Relaxed surfaces of Pt2BiSb (P-6m2)

Miller indices refer to the conventional cell with roughly a = 4.3 Å, c = 5.6 Å. A slab's termination, or an adsorbate's site, needn't be the most stable one. Unless it was free, the lattice is the bulk crystal's, which may come from another functional.

A (11-20) slab with NH3 added as an adsorbate (Bi8H3NPt16Sb8), relaxed in r2SCAN with the first 16 atoms held:
36
Lattice="5.541 7.4149 0 -5.541 7.4149 0 0 0 20.8815" pbc="T T F"
Bi 0 5.029 5.874
Bi 0 12.444 5.874
Sb -2.771 9.691 6.01
Sb 2.771 9.691 6.01
Pt -4.146 7.395 6.354
Pt -1.395 7.395 6.354
Pt 1.395 7.395 6.354
Pt 4.146 7.395 6.354
Pt -1.416 3.751 7.99
Pt 1.416 3.751 7.99
Pt -1.416 11.166 7.99
Pt 1.416 11.166 7.99
Bi 0 1.336 8.246
Sb -2.771 6.14 8.205
Sb 2.771 6.14 8.205
Bi 0 8.751 8.246
Sb -2.749 9.848 10.136
Bi 0.004 12.429 10.124
Bi -0.051 4.993 10.192
Sb 2.886 9.891 10.241
Pt -4.131 7.456 10.337
Pt -1.42 7.445 10.38
Pt 4.108 7.415 10.384
Pt 1.41 7.453 10.394
Pt 1.405 3.609 12.019
Pt -1.402 11.09 12.03
Pt 1.383 11.106 12.048
Pt -1.414 3.646 12.232
Sb -2.863 6.035 12.345
Sb 2.729 5.945 12.361
Bi 0.019 1.228 12.493
Bi 0.004 8.727 12.495
N -1.046 4.109 14.474
H -0.454 4.93 14.531
H -1.921 4.309 14.945
H -0.578 3.35 14.956
